Relaxed crystal structures

SrMnO3 (C2/c), relaxed in r2SCAN+U:
{"group": "C2/c", "cell": {"a": 5.526, "b": 9.444, "c": 4.849, "beta": 99.31}, "sites": [["Sr", "4e", 0, 0.3323, 0.75], ["Mn", "4a", 0, 0, 0], ["O", "4e", 0, 0.1545, 0.25], ["O", "8f", 0.2318, -0.0771, 0.2964]]}

PbMnO3 (P63mc), relaxed in r2SCAN+U:
{"group": "P6_3mc", "cell": {"a": 5.685, "c": 4.935}, "sites": [["Pb", "2b", "1/3", "2/3", 0], ["Mn", "2a", 0, 0, 0.0625], ["O", "6c", 0.1472, 0.8528, 0.3054]]}

SrMnO3 (P63mc), relaxed in r2SCAN+U:
{"group": "P6_3mc", "cell": {"a": 5.479, "c": 4.846}, "sites": [["Sr", "2b", "1/3", "2/3", 0], ["Mn", "2a", 0, 0, 0.1643], ["O", "6c", 0.1536, 0.8464, 0.411]]}
